Relaxed point defects in Hf3Si2 (P4/mbm)

Each is one defect in a periodic cell, named by the atoms that it adds and removes. Nearby atoms may have rearranged, and its site needn't be the most stable one. Unless it was free, the lattice is the bulk crystal's, which may come from another functional.

Mg in place of one Hf atom (Hf35MgSi24), relaxed in r2SCAN:
60
Lattice="7.0014 7.0014 0 -7.0014 7.0014 0 0 0 10.9753" pbc="T T T"
Mg 0 0 0
Si 0.876 2.668 0
Hf -3.501 3.501 0
Hf 3.501 3.501 0
Si -0.865 4.37 0
Si -4.333 6.125 0
Si 2.631 6.137 0
Hf 0 7.001 0
Si -2.631 7.866 0
Si 4.333 7.878 0
Si 0.865 9.633 0
Si -0.876 11.335 0
Hf -1.218 2.299 1.833
Hf 1.213 4.712 1.827
Hf -2.289 5.789 1.827
Hf 4.703 5.784 1.833
Hf -4.703 8.219 1.833
Hf 2.289 8.214 1.827
Hf -1.213 9.291 1.827
Hf 1.218 11.704 1.833
Hf -3.501 3.501 3.645
Hf 3.501 3.501 3.645
Hf 0 0 3.718
Si 0.867 2.627 3.658
Si -0.866 4.365 3.655
Si -4.374 6.135 3.658
Si 2.637 6.135 3.655
Hf 0 7.001 3.66
Si -2.637 7.868 3.655
Si 4.374 7.868 3.658
Si 0.866 9.638 3.655
Si -0.867 11.375 3.658
Hf -1.215 2.295 5.488
Hf 1.212 4.714 5.488
Hf -2.288 5.79 5.488
Hf 4.706 5.787 5.488
Hf -4.706 8.216 5.488
Hf 2.288 8.213 5.488
Hf -1.212 9.289 5.488
Hf 1.215 11.708 5.488
Hf 0 0 7.257
Si 0.867 2.627 7.317
Hf -3.501 3.501 7.33
Hf 3.501 3.501 7.33
Si -0.866 4.365 7.321
Si -4.374 6.135 7.317
Si 2.637 6.135 7.321
Hf 0 7.001 7.315
Si -2.637 7.868 7.321
Si 4.374 7.868 7.317
Si 0.866 9.638 7.321
Si -0.867 11.375 7.317
Hf -1.218 2.299 9.142
Hf 1.213 4.712 9.149
Hf -2.289 5.789 9.149
Hf 4.703 5.784 9.142
Hf -4.703 8.219 9.142
Hf 2.289 8.214 9.149
Hf -1.213 9.291 9.149
Hf 1.218 11.704 9.142

Mg in place of one Si atom (Hf36MgSi23), relaxed in r2SCAN:
60
Lattice="7.0014 7.0014 0 -7.0014 7.0014 0 0 0 10.9753" pbc="T T T"
Si 0.867 2.637 0
Hf -3.501 3.517 0
Si -0.864 4.368 0
Si -4.375 6.127 0
Mg 2.63 6.131 0
Hf -6.985 7.001 0
Hf -0.064 7.014 0
Si -2.648 7.854 0
Si 4.398 7.899 0
Si 0.865 9.629 0
Hf -3.488 10.438 0
Si -0.873 11.367 0
Hf -1.207 2.293 1.834
Hf -2.296 5.78 1.828
Hf -4.722 8.206 1.828
Hf -1.212 9.29 1.833
Hf 1.212 11.714 1.832
Hf 1.154 4.654 1.875
Hf 4.797 5.785 1.872
Hf 2.284 8.297 1.872
Hf 3.5 3.499 3.649
Si 2.639 6.14 3.596
Hf -0.002 7.001 3.649
Si 0.867 2.626 3.676
Hf -3.502 3.503 3.672
Si -0.875 4.367 3.676
Si -4.366 6.136 3.661
Hf -7 7 3.672
Si -2.635 7.867 3.651
Si 4.372 7.872 3.665
Si 0.861 9.643 3.681
Si -0.859 11.364 3.681
Hf -1.213 2.288 5.488
Hf 1.231 4.731 5.488
Hf -2.29 5.804 5.488
Hf 4.699 5.79 5.488
Hf -4.698 8.212 5.488
Hf 2.289 8.199 5.488
Hf -1.229 9.273 5.488
Hf 1.222 11.724 5.488
Si 0.867 2.626 7.299
Hf -3.502 3.503 7.303
Hf 3.5 3.499 7.326
Si -0.875 4.367 7.299
Si -4.366 6.136 7.315
Hf -7 7 7.303
Hf -0.002 7.001 7.326
Si -2.635 7.867 7.325
Si 4.372 7.872 7.31
Si 0.861 9.643 7.294
Si -0.859 11.364 7.294
Si 2.639 6.14 7.38
Hf -1.207 2.293 9.141
Hf 1.154 4.654 9.101
Hf -2.296 5.78 9.148
Hf 4.797 5.785 9.103
Hf -4.722 8.206 9.148
Hf 2.284 8.297 9.103
Hf -1.212 9.29 9.143
Hf 1.212 11.714 9.143
